Relaxed structures: I4/mmm In(101) on I4/mcm Nb5Si3(101)

12 cells of In(101) on 2 of Nb5Si3(101), with [11-1] along [010]; the film is strained by +0.7% and −2.1% in the plane and +1.5% along its normal. The learned potential PET-MAD placed the film on the substrate, for up to three pairs of terminations. DFT then relaxed up to 6 Å on each side of the interface, with the rest of the substrate held and the rest of the film rigid, and the same atoms of each slab alone.

The interface (In60Nb60Si36), relaxed in r2SCAN+rVV10:
156
Lattice="-6.6819 7.4813 0 -8.3765 -7.4813 0 0 0 38.4" pbc="T T F"
Si -12.038 0.531 6.639
Si -4.508 0.531 6.639
Nb -7.931 -7.036 6.74
Nb -7.084 0.446 6.74
Si -11.309 -3.411 6.777
Nb -9.963 -1.095 6.85
Nb -2.434 -1.095 6.85
Si -10.461 4.07 6.777
Nb -6.206 -4.518 7.105
Nb -5.359 2.963 7.105
Si -7.546 -2.217 7.189
Si -6.698 5.264 7.189
Nb -9.836 1.606 7.611
Nb -2.307 1.606 7.611
Nb -12.657 -1.606 8.164
Nb -5.128 -1.606 8.164
Si -8.337 -5.254 8.688
Si -7.489 2.227 8.688
Nb -9.682 -2.969 8.898
Nb -8.834 4.512 8.898
Nb -7.888 -0.328 8.991
Si -11.226 3.407 9.041
Si -3.696 3.407 9.041
Nb -7.041 7.154 8.991
Nb -12.629 1.15 9.241
Nb -5.1 1.15 9.241
Si -10.556 -0.494 9.434
Si -3.027 -0.494 9.434
Nb -6.951 -3.283 9.801
Nb -6.103 4.198 9.801
Nb -9.698 1.827 10.506
Nb -2.169 1.827 10.506
Si -13.658 -0.967 10.89
Si -6.129 -0.967 10.89
Nb -11.564 -2.571 11.138
Nb -4.035 -2.57 11.138
Si -5.407 -4.823 11.299
Nb -8.745 -1.09 11.265
Si -4.56 2.658 11.299
Nb -7.898 6.391 11.265
Nb -7.811 -5.948 11.431
Nb -6.964 1.534 11.431
Si -9.175 -3.683 11.659
Si -8.328 3.798 11.659
Nb -11.563 0.176 12.056
Nb -4.034 0.176 12.056
Nb -6.788 -3.117 12.745
Nb -5.941 4.364 12.745
Si -9.175 0.742 13.143
Si -1.646 0.742 13.143
Nb -10.543 3.006 13.389
Nb -3.014 3.006 13.389
Si -6.258 -5.589 13.529
Nb -9.599 -1.849 13.529
Nb -2.07 -1.849 13.529
Si -5.411 1.892 13.529
Nb -14.317 -0.364 13.668
Nb -6.788 -0.364 13.668
Si -12.207 -1.98 13.927
Si -4.675 -1.975 13.923
Nb -8.66 -4.778 14.323
Nb -7.808 2.702 14.302
Nb -11.399 0.349 14.995
Nb -3.854 0.364 14.987
Si -7.853 -2.486 15.45
Si -7.001 5.005 15.419
Nb -5.701 -4.08 15.596
Nb -4.842 3.409 15.606
Si -7.137 -6.315 15.787
Nb -10.463 -2.634 15.843
Si -6.267 1.164 15.771
Nb -9.617 4.849 15.841
Nb -8.644 0.024 15.906
Nb -1.133 0.023 15.896
Si -10.037 2.296 16.21
Si -2.515 2.285 16.281
Nb -13.281 -1.291 16.523
Nb -5.737 -1.292 16.497
Nb -7.638 2.899 17.204
Nb -8.506 -4.598 17.281
Si -10.891 -0.758 17.542
Si -3.347 -0.729 17.521
Nb -12.28 1.536 17.843
Nb -4.722 1.554 17.844
Si -8.024 -7.045 18.075
Si -7.104 0.5 18.085
Nb -11.358 -3.373 18.226
Si -6.351 -3.384 18.157
Nb -8.445 -1.75 18.2
Nb -10.456 4.05 18.241
Si -5.542 4.122 18.171
Nb -7.654 5.688 18.168
Nb -9.557 1.141 18.688
Nb -2.058 1.112 18.854
Nb -13.004 -1.058 19.337
Nb -5.488 -1.135 19.251
In -8.129 3.218 20.13
In -9.342 -3.924 20.154
In -7.254 -5.991 20.546
In -2.943 -1.554 20.488
In -10.358 -1.176 20.495
In -11.2 2.578 20.693
In -4.197 3.761 20.811
In -7.718 0.17 20.888
In -4.646 0.973 20.982
In -6.84 -2.872 21.113
In -6.784 5.701 21.099
In -1.597 1.157 21.869
In -12.595 -0.746 22.519
In -7.986 3.233 23.227
In -3.978 -2.141 23.389
In -10.111 -3.6 23.455
In -11.046 2.224 23.628
In -9.653 -0.581 23.662
In -6.708 0.454 23.747
In -4.955 3.916 23.748
In -7.584 -6.002 23.846
In -3.718 0.984 23.91
In -7.685 6.248 23.859
In -7.013 -2.877 24.016
In -8.511 -4.27 26.489
In -5.303 -3.646 26.489
In -10.738 -1.776 26.489
In -7.53 -1.152 26.489
In -4.322 -0.529 26.489
In -1.115 0.094 26.489
In -12.965 0.718 26.489
In -9.758 1.341 26.489
In -6.55 1.965 26.489
In -3.342 2.588 26.489
In -8.777 4.458 26.489
In -5.569 5.082 26.489
In -9.926 -5.514 29.165
In -6.718 -4.891 29.165
In -12.153 -3.021 29.165
In -8.945 -2.397 29.165
In -5.738 -1.774 29.165
In -2.53 -1.15 29.165
In -14.38 -0.527 29.165
In -11.173 0.097 29.165
In -7.965 0.72 29.165
In -4.757 1.343 29.165
In -10.192 3.214 29.165
In -6.984 3.837 29.165
In -8.135 -6.13 31.893
In -10.362 -3.636 31.893
In -7.155 -3.012 31.893
In -3.947 -2.389 31.893
In -12.59 -1.142 31.893
In -9.382 -0.518 31.893
In -6.174 0.105 31.893
In -2.966 0.728 31.893
In -11.609 1.975 31.893
In -8.401 2.599 31.893
In -5.194 3.222 31.893
In -7.421 5.716 31.893

The strained slab of I4/mmm In(101) alone (In60), relaxed in r2SCAN+rVV10:
60
Lattice="-6.6819 7.4813 0 -8.3765 -7.4813 0 0 0 24" pbc="T T F"
In -9.861 -5.319 6.619
In -6.653 -4.696 6.619
In -12.088 -2.825 6.619
In -8.88 -2.202 6.619
In -5.673 -1.578 6.619
In -2.465 -0.955 6.619
In -14.315 -0.331 6.619
In -11.108 0.292 6.619
In -7.9 0.915 6.619
In -4.692 1.539 6.619
In -10.127 3.409 6.619
In -6.92 4.033 6.619
In -8.02 -5.894 9.351
In -10.247 -3.4 9.351
In -7.039 -2.777 9.351
In -3.832 -2.153 9.351
In -12.474 -0.906 9.351
In -9.267 -0.283 9.351
In -6.059 0.341 9.351
In -2.851 0.964 9.351
In -11.494 2.211 9.351
In -8.286 2.834 9.351
In -5.078 3.458 9.351
In -7.306 5.952 9.351
In -8.507 -4.066 11.981
In -5.299 -3.442 11.981
In -10.734 -1.572 11.981
In -7.526 -0.949 11.981
In -4.319 -0.325 11.981
In -1.111 0.298 11.981
In -12.961 0.922 11.981
In -9.754 1.545 11.981
In -6.546 2.168 11.981
In -3.338 2.792 11.981
In -8.773 4.662 11.981
In -5.566 5.286 11.981
In -9.922 -5.311 14.656
In -6.714 -4.687 14.656
In -12.149 -2.817 14.656
In -8.942 -2.193 14.656
In -5.734 -1.57 14.656
In -2.526 -0.946 14.656
In -14.377 -0.323 14.656
In -11.169 0.3 14.656
In -7.961 0.924 14.656
In -4.753 1.547 14.656
In -10.188 3.418 14.656
In -6.981 4.041 14.656
In -8.131 -5.926 17.384
In -10.358 -3.432 17.384
In -7.151 -2.809 17.384
In -3.943 -2.185 17.384
In -12.586 -0.938 17.384
In -9.378 -0.315 17.384
In -6.17 0.309 17.384
In -2.962 0.932 17.384
In -11.605 2.179 17.384
In -8.398 2.802 17.384
In -5.19 3.426 17.384
In -7.417 5.92 17.384

The interface (In60Nb60Si36), relaxed in r2SCAN+rVV10:
156
Lattice="-6.6819 7.4813 0 -8.3765 -7.4813 0 0 0 38.4" pbc="T T F"
Nb -8.863 -4.212 6.64
Nb -8.016 3.269 6.64
Nb -7.892 -6.87 6.995
Si -11.301 -3.387 7.012
Si -11.984 0.47 6.992
Si -4.454 0.47 6.992
Nb -7.045 0.611 6.995
Si -10.453 4.094 7.012
Nb -9.896 -1.178 7.19
Nb -2.367 -1.179 7.19
Nb -6.178 -4.548 7.416
Nb -5.33 2.934 7.416
Si -7.466 -2.195 7.482
Si -6.619 5.286 7.482
Nb -9.855 1.66 7.963
Nb -2.326 1.661 7.963
Nb -12.61 -1.642 8.516
Nb -5.081 -1.642 8.516
Si -8.32 -5.271 9.02
Si -7.473 2.21 9.02
Nb -9.707 -3 9.245
Nb -8.86 4.481 9.245
Nb -7.892 -0.336 9.292
Nb -7.045 7.146 9.292
Si -11.229 3.393 9.397
Si -3.7 3.393 9.397
Nb -12.639 1.122 9.574
Nb -5.11 1.122 9.574
Si -10.54 -0.496 9.783
Si -3.011 -0.496 9.783
Nb -6.949 -3.285 10.151
Nb -6.101 4.196 10.151
Nb -9.695 1.825 10.869
Nb -2.166 1.825 10.869
Si -13.666 -0.968 11.218
Si -6.137 -0.968 11.218
Nb -11.572 -2.571 11.488
Nb -4.043 -2.57 11.488
Si -5.411 -4.833 11.618
Nb -8.752 -1.092 11.618
Nb -1.223 -1.092 11.618
Si -4.564 2.649 11.618
Nb -7.808 -5.947 11.758
Nb -6.96 1.534 11.758
Si -9.175 -3.683 12.004
Si -8.328 3.798 12.004
Nb -11.563 0.176 12.402
Nb -4.034 0.176 12.402
Nb -6.788 -3.117 13.091
Nb -5.941 4.364 13.091
Si -9.175 0.742 13.488
Si -1.646 0.742 13.488
Nb -10.543 3.006 13.734
Nb -3.014 3.006 13.734
Si -6.278 -5.593 13.861
Nb -9.598 -1.866 13.901
Si -5.432 1.892 13.86
Nb -8.752 5.616 13.902
Nb -14.311 -0.373 14.014
Nb -6.782 -0.37 14.011
Si -12.206 -1.983 14.288
Si -4.68 -1.981 14.286
Nb -8.662 -4.773 14.668
Nb -7.818 2.712 14.666
Nb -11.395 0.355 15.311
Nb -3.865 0.36 15.302
Si -7.823 -2.476 15.784
Si -6.979 5.004 15.789
Nb -5.695 -4.089 15.938
Nb -4.845 3.391 15.941
Si -7.122 -6.324 16.126
Si -6.281 1.162 16.122
Nb -10.464 -2.638 16.227
Nb -8.656 0.026 16.24
Nb -1.125 0.025 16.23
Nb -9.622 4.845 16.224
Si -10.044 2.288 16.583
Si -2.515 2.286 16.598
Nb -13.23 -1.296 16.918
Nb -5.706 -1.292 16.916
Nb -8.508 -4.649 17.634
Nb -7.667 2.84 17.636
Si -10.835 -0.645 17.784
Si -3.305 -0.626 17.755
Nb -12.246 1.553 18.208
Nb -4.727 1.571 18.201
Si -6.424 -3.376 18.384
Si -14.57 0.347 18.391
Si -7.046 0.352 18.393
Si -5.581 4.116 18.396
Nb -8.56 -1.763 18.49
Nb -7.726 5.736 18.5
Nb -11.385 -3.434 18.612
Nb -10.539 4.035 18.608
Nb -9.423 1.198 19.074
Nb -1.883 1.165 19.081
In -10.94 -0.906 20.533
In -3.556 -0.834 20.475
In -9.3 -3.711 20.599
In -6.555 1.895 20.605
In -7.375 -5.769 20.695
In -8.547 3.882 20.709
In -5.058 5.17 20.849
In -5.938 -2.393 20.851
In -3.704 2.334 21.026
In -11.235 2.336 21.065
In -8.103 -0.501 21.191
In -0.721 -0.57 21.35
In -4.674 0.074 23.438
In -8.892 -3.621 23.557
In -11.039 -1.141 23.649
In -7.009 2.722 23.605
In -9.177 5.112 23.561
In -13.345 1.256 23.73
In -5.697 -3.114 23.774
In -10.108 1.93 23.816
In -3.82 3.348 23.756
In -5.931 5.735 23.844
In -1.605 0.84 23.874
In -7.794 -0.503 23.994
In -10.363 -4.933 26.459
In -7.155 -4.309 26.459
In -12.59 -2.439 26.459
In -9.382 -1.816 26.459
In -6.174 -1.192 26.459
In -2.967 -0.569 26.459
In -14.817 0.055 26.459
In -11.609 0.678 26.459
In -8.402 1.302 26.459
In -5.194 1.925 26.459
In -10.629 3.795 26.459
In -7.421 4.419 26.459
In -8.57 -5.554 29.134
In -10.797 -3.06 29.134
In -7.59 -2.437 29.134
In -4.382 -1.813 29.134
In -13.025 -0.567 29.134
In -9.817 0.057 29.134
In -6.609 0.68 29.134
In -3.401 1.304 29.134
In -12.044 2.551 29.134
In -8.836 3.174 29.134
In -5.629 3.797 29.134
In -7.856 6.291 29.134
In -9.007 -3.676 31.862
In -5.799 -3.052 31.862
In -11.234 -1.182 31.862
In -8.026 -0.558 31.862
In -4.818 0.065 31.862
In -1.611 0.689 31.862
In -13.461 1.312 31.862
In -10.253 1.935 31.862
In -7.046 2.559 31.862
In -3.838 3.182 31.862
In -9.273 5.053 31.862
In -6.065 5.676 31.862

The interface (In60Nb60Si36), relaxed in r2SCAN+rVV10:
156
Lattice="-6.6819 7.4813 0 -8.3765 -7.4813 0 0 0 40.32" pbc="T T F"
Nb -12.903 -1.761 7.395
Nb -5.374 -1.76 7.395
Nb -8.789 -4.218 8.024
Nb -7.942 3.263 8.024
Si -11.963 0.523 8.193
Si -4.433 0.523 8.193
Si -11.231 -3.418 8.316
Si -10.384 4.063 8.316
Nb -7.856 -6.94 8.397
Nb -7.009 0.542 8.397
Nb -9.929 -1.125 8.537
Nb -2.4 -1.125 8.537
Nb -6.126 -4.466 8.8
Nb -5.278 3.015 8.8
Si -7.498 -2.144 8.906
Si -6.651 5.337 8.906
Nb -9.862 1.666 9.355
Nb -2.333 1.666 9.355
Nb -12.605 -1.634 9.985
Nb -5.076 -1.634 9.985
Si -8.31 -5.269 10.412
Si -7.463 2.213 10.412
Nb -9.713 -2.986 10.624
Nb -8.866 4.495 10.624
Nb -7.888 -0.328 10.734
Nb -7.041 7.154 10.734
Si -11.226 3.39 10.802
Si -3.697 3.39 10.802
Nb -12.615 1.135 10.955
Nb -5.086 1.135 10.955
Si -10.511 -0.469 11.177
Si -2.982 -0.469 11.177
Nb -6.96 -3.286 11.566
Nb -6.113 4.195 11.566
Nb -9.688 1.837 12.273
Nb -2.159 1.837 12.273
Si -13.659 -0.963 12.638
Si -6.13 -0.963 12.638
Nb -11.563 -2.576 12.883
Nb -4.034 -2.576 12.883
Si -5.411 -4.833 13.023
Nb -8.752 -1.092 13.023
Nb -1.223 -1.092 13.023
Si -4.564 2.649 13.023
Nb -7.808 -5.947 13.163
Nb -6.96 1.534 13.163
Si -9.175 -3.683 13.409
Si -8.328 3.798 13.409
Nb -11.563 0.176 13.807
Nb -4.034 0.176 13.807
Nb -6.788 -3.117 14.496
Nb -5.941 4.364 14.496
Si -9.175 0.742 14.893
Si -1.646 0.742 14.893
Nb -10.543 3.017 15.137
Nb -3.009 3.019 15.135
Nb -9.587 -1.864 15.322
Si -12.947 1.881 15.278
Si -5.42 1.88 15.265
Nb -8.745 5.621 15.31
Nb -14.32 -0.375 15.423
Nb -6.795 -0.382 15.409
Si -12.208 -1.985 15.693
Si -4.684 -1.989 15.688
Nb -8.655 -4.767 16.067
Nb -7.811 2.712 16.052
Nb -3.855 0.337 16.73
Nb -11.388 0.34 16.757
Si -7.836 -2.492 17.227
Si -6.98 4.992 17.194
Nb -5.71 -4.093 17.378
Nb -4.856 3.37 17.356
Si -7.123 -6.349 17.538
Si -6.28 1.127 17.502
Nb -10.478 -2.643 17.629
Nb -1.112 0.015 17.648
Nb -9.626 4.844 17.618
Nb -8.667 0.008 17.652
Si -10.028 2.301 17.885
Si -2.491 2.28 17.86
Nb -13.24 -1.327 18.313
Nb -5.715 -1.318 18.299
Nb -7.654 2.847 18.92
Nb -8.525 -4.653 18.957
Si -3.336 -0.673 19.209
Si -10.925 -0.731 19.302
Nb -12.299 1.589 19.61
Nb -4.763 1.56 19.587
Si -6.445 -3.348 19.816
Si -7.118 0.444 19.758
Si -5.566 4.124 19.824
Si -14.558 0.353 19.862
Nb -7.684 5.697 19.899
Nb -11.331 -3.586 19.977
Nb -8.553 -1.744 19.969
Nb -10.474 4.04 19.99
In -9.596 1.173 20.738
In -1.978 1.139 20.765
In -5.495 -0.977 21.389
In -8.722 -3.973 21.899
In -7.94 3.36 21.862
In -11.053 -1.789 22.24
In -2.785 -1.457 22.259
In -4.447 2.778 22.337
In -5.105 -4.211 22.388
In -12.846 0.585 22.374
In -6.154 5.766 22.423
In -8.15 -0.844 22.771
In -10.303 -5 24.335
In -8.361 1.679 24.33
In -7.202 -4.195 24.644
In -6.046 -1.193 24.933
In -2.879 -0.34 24.929
In -14.649 0.255 24.948
In -12.721 -2.581 24.983
In -11.291 0.718 24.998
In -5.368 1.824 25.021
In -10.583 3.873 25.048
In -7.527 4.608 24.976
In -9.604 -2.039 25.153
In -8.734 -5.806 27.666
In -10.961 -3.312 27.666
In -7.753 -2.689 27.666
In -4.546 -2.065 27.666
In -13.188 -0.818 27.666
In -9.981 -0.195 27.666
In -6.773 0.428 27.666
In -3.565 1.052 27.666
In -12.208 2.299 27.666
In -9 2.922 27.666
In -5.793 3.546 27.666
In -8.02 6.039 27.666
In -9.169 -3.933 30.341
In -5.961 -3.31 30.341
In -11.396 -1.44 30.341
In -8.188 -0.816 30.341
In -4.98 -0.193 30.341
In -1.773 0.431 30.341
In -13.623 1.054 30.341
In -10.415 1.678 30.341
In -7.208 2.301 30.341
In -4 2.925 30.341
In -9.435 4.795 30.341
In -6.227 5.418 30.341
In -7.378 -4.549 33.07
In -9.605 -2.055 33.07
In -6.397 -1.431 33.07
In -3.189 -0.808 33.07
In -11.832 0.439 33.07
In -8.625 1.062 33.07
In -5.417 1.686 33.07
In -2.209 2.309 33.07
In -10.852 3.556 33.07
In -7.644 4.18 33.07
In -4.436 4.803 33.07
In -6.664 7.297 33.07
